Relaxed crystal structures

Ba4Nb3O12 (P63mc), relaxed in r2SCAN:
{"group": "P6_3mc", "cell": {"a": 5.837, "c": 19.18}, "sites": [["Ba", "2a", 0, 0, 0], ["Ba", "2b", "1/3", "2/3", 0.137], ["Ba", "2b", "1/3", "2/3", 0.362], ["Ba", "2b", "1/3", "2/3", 0.7364], ["Nb", "2a", 0, 0, 0.295], ["Nb", "2b", "1/3", "2/3", 0.5569], ["Nb", "2b", "1/3", "2/3", 0.9284], ["O", "6c", 0.1632, 0.8368, 0.2509], ["O", "6c", 0.1701, 0.8299, 0.8689], ["O", "6c", 0.1765, 0.8235, 0.6073], ["O", "6c", 0.4974, 0.5026, 0.9859]]}

CsBa4Nb5WO20 (Pmmm), relaxed in r2SCAN:
{"group": "Pmmm", "cell": {"a": 5.537, "b": 5.536, "c": 16.861}, "sites": [["Cs", "1d", 0.5, 0, 0.5], ["Ba", "2s", 0.5, 0, 0.147], ["Ba", "2r", 0, 0.5, 0.1473], ["W", "1a", 0, 0, 0], ["Nb", "1f", 0.5, 0.5, 0], ["Nb", "2q", 0, 0, 0.2921], ["Nb", "2t", 0.5, 0.5, 0.2908], ["O", "4y", 0.2449, 0.2449, 0], ["O", "2q", 0, 0, 0.1122], ["O", "2t", 0.5, 0.5, 0.1148], ["O", "8A", 0.2498, 0.2491, 0.2594], ["O", "2q", 0, 0, 0.394], ["O", "2t", 0.5, 0.5, 0.3926]]}

Cs2Ba2HfNb2O10 (I4/mmm), relaxed in r2SCAN:
{"group": "I4/mmm", "cell": {"a": 4.108, "c": 32.226}, "sites": [["Cs", "4e", 0, 0, 0.2942], ["Ba", "4e", 0, 0, 0.435], ["Hf", "2a", 0, 0, 0], ["Nb", "4e", 0, 0, 0.1312], ["O", "4c", 0, 0.5, 0], ["O", "4e", 0, 0, 0.0656], ["O", "8g", 0, 0.5, 0.1268], ["O", "4e", 0, 0, 0.1881]]}

Cs2Ba2HfNb2O10 (Fmm2), relaxed in r2SCAN:
{"group": "Fmm2", "cell": {"a": 32, "b": 5.853, "c": 5.872}, "sites": [["Cs", "8d", 0.294, 0, 0.002], ["Ba", "8d", 0.4351, 0, 0.0025], ["Hf", "4a", 0, 0, -0.005], ["Nb", "8d", 0.1312, 0, 0.0225], ["O", "8c", 0, 0.2494, 0.2432], ["O", "8d", 0.0657, 0, 0.9846], ["O", "16e", 0.1266, 0.2449, 0.2381], ["O", "8d", 0.1882, 0, 0.9882]]}

Cs2Ba2TiNb2O10 (Cmcm), relaxed in r2SCAN:
{"group": "Cmcm", "cell": {"a": 5.773, "b": 5.795, "c": 31.811}, "sites": [["Cs", "8f", 0, 0.7513, 0.4552], ["Ba", "8f", 0, 0.7567, 0.3116], ["Ti", "4c", 0, 0.2734, 0.25], ["Nb", "8f", 0, 0.2672, 0.379], ["O", "8g", 0.2585, 0.984, 0.25], ["O", "8f", 0, 0.2363, 0.3118], ["O", "16h", 0.2526, 0.9901, 0.3744], ["O", "8f", 0, 0.242, 0.4365]]}

Tl2Ba2HfNb2O10 (Cmcm), relaxed in r2SCAN:
{"group": "Cmcm", "cell": {"a": 5.813, "b": 5.855, "c": 30.678}, "sites": [["Tl", "8f", 0, 0.7305, 0.4612], ["Ba", "8f", 0, 0.6847, 0.3178], ["Hf", "4c", 0, 0.1768, 0.25], ["Nb", "8f", 0, 0.2067, 0.387], ["O", "8g", 0.2504, 0.9251, 0.25], ["O", "8f", 0, 0.1666, 0.3187], ["O", "16h", 0.2536, 0.9192, 0.3818], ["O", "8f", 0, 0.1557, 0.4464]]}

Rb2Ba2HfNb2O10 (Cmcm), relaxed in r2SCAN:
{"group": "Cmcm", "cell": {"a": 5.823, "b": 5.838, "c": 30.744}, "sites": [["Rb", "8f", 0, 0.7535, 0.4573], ["Ba", "8f", 0, 0.7512, 0.3177], ["Hf", "4c", 0, 0.2448, 0.25], ["Nb", "8f", 0, 0.2694, 0.3873], ["O", "8g", 0.2504, 0.9935, 0.25], ["O", "8f", 0, 0.2363, 0.3186], ["O", "16h", 0.2539, 0.9884, 0.3823], ["O", "8f", 0, 0.2382, 0.4467]]}

CsLiBa2TiNb2O10 (P4/nmm), relaxed in r2SCAN:
{"group": "P4/nmm", "origin": 2, "cell": {"a": 4.022, "c": 29.048}, "sites": [["Cs", "2c", 0.25, 0.25, 0.5498], ["Li", "2a", 0.75, 0.25, 0], ["Ba", "2c", 0.25, 0.25, 0.8462], ["Ba", "2c", 0.25, 0.25, 0.7104], ["Ti", "2c", 0.25, 0.25, 0.2221], ["Nb", "2c", 0.25, 0.25, 0.0795], ["Nb", "2c", 0.25, 0.25, 0.3652], ["O", "2c", 0.25, 0.25, 0.016], ["O", "4f", 0.75, 0.25, 0.0843], ["O", "2c", 0.25, 0.25, 0.1538], ["O", "4f", 0.75, 0.25, 0.222], ["O", "2c", 0.25, 0.25, 0.2901], ["O", "4f", 0.75, 0.25, 0.3598], ["O", "2c", 0.25, 0.25, 0.4284]]}

CsLiBa2TiNb2O10 (C2/m), relaxed in r2SCAN:
{"group": "C2/m", "cell": {"a": 5.748, "b": 5.733, "c": 28.804, "beta": 89.73}, "sites": [["Cs", "4i", 0.7521, 0, 0.4503], ["Li", "4g", 0, 0.2422, 0], ["Ba", "4i", 0.7646, 0, 0.1531], ["Ba", "4i", 0.7602, 0, 0.2901], ["Ti", "4i", 0.2781, 0, 0.222], ["Nb", "4i", 0.2785, 0, 0.0794], ["Nb", "4i", 0.2667, 0, 0.3653], ["O", "4i", 0.2493, 0, 0.0156], ["O", "8j", 1.0011, 0.252, 0.0839], ["O", "4i", 0.2461, 0, 0.1534], ["O", "8j", 0.992, 0.257, 0.2219], ["O", "4i", 0.2439, 0, 0.2905], ["O", "8j", 0.9945, 0.2512, 0.3601], ["O", "4i", 0.2454, 0, 0.4289]]}

Cs2Ba5Nb6O21 (R-3m), relaxed in r2SCAN:
{"group": "R-3m", "cell": {"a": 5.864, "c": 53.312}, "sites": [["Cs", "6c", 0, 0, 0.1526], ["Ba", "3a", 0, 0, 0], ["Ba", "6c", 0, 0, 0.3783], ["Ba", "6c", 0, 0, 0.7633], ["Nb", "6c", 0, 0, 0.6902], ["Nb", "6c", 0, 0, 0.0699], ["Nb", "6c", 0, 0, 0.4501], ["O", "9e", 0.5, 0, 0], ["O", "18h", 0.8308, 0.1692, 0.0422], ["O", "18h", 0.1642, 0.8358, 0.0852], ["O", "18h", 0.4945, 0.5055, 0.131]]}

Cs2Ba2TiNb2O10 (Cmce), relaxed in r2SCAN:
{"group": "Cmce", "cell": {"a": 5.872, "b": 14.652, "c": 13.354}, "sites": [["Cs", "8f", 0, 0.2361, 0.1014], ["Ba", "8f", 0, 0.5393, 0.1403], ["Ti", "4a", 0, 0, 0], ["Nb", "8f", 0, 0.8751, 0.1529], ["O", "8e", 0.25, 0.3977, 0.25], ["O", "8f", 0, 0.0336, 0.1427], ["O", "16g", 0.2771, 0.4079, 0.0434], ["O", "8f", 0, 0.7514, 0.1481]]}

Cs2Ba2TiNb2O10 (Amm2), relaxed in r2SCAN:
{"group": "Amm2", "cell": {"a": 31.791, "b": 5.776, "c": 5.799}, "sites": [["Cs", "4c", 0.1434, 0, 0.501], ["Cs", "4c", 0.2328, 0, 0.9982], ["Ba", "2a", 0, 0, 0.506], ["Ba", "4c", 0.3765, 0, 0.9931], ["Ba", "2b", 0.5, 0, 0.9924], ["Ti", "4c", 0.4379, 0, 0.476], ["Nb", "4c", 0.067, 0, 0.0173], ["Nb", "4c", 0.309, 0, 0.4823], ["O", "2a", 0, 0, 0.9863], ["O", "8f", 0.0624, 0.2473, 0.24], ["O", "4c", 0.1245, 0, 0.9911], ["O", "4c", 0.2515, 0, 0.5079], ["O", "8f", 0.3136, 0.2473, 0.2599], ["O", "4c", 0.3763, 0, 0.5139], ["O", "8f", 0.438, 0.2412, 0.2663], ["O", "2b", 0.5, 0, 0.5148]]}
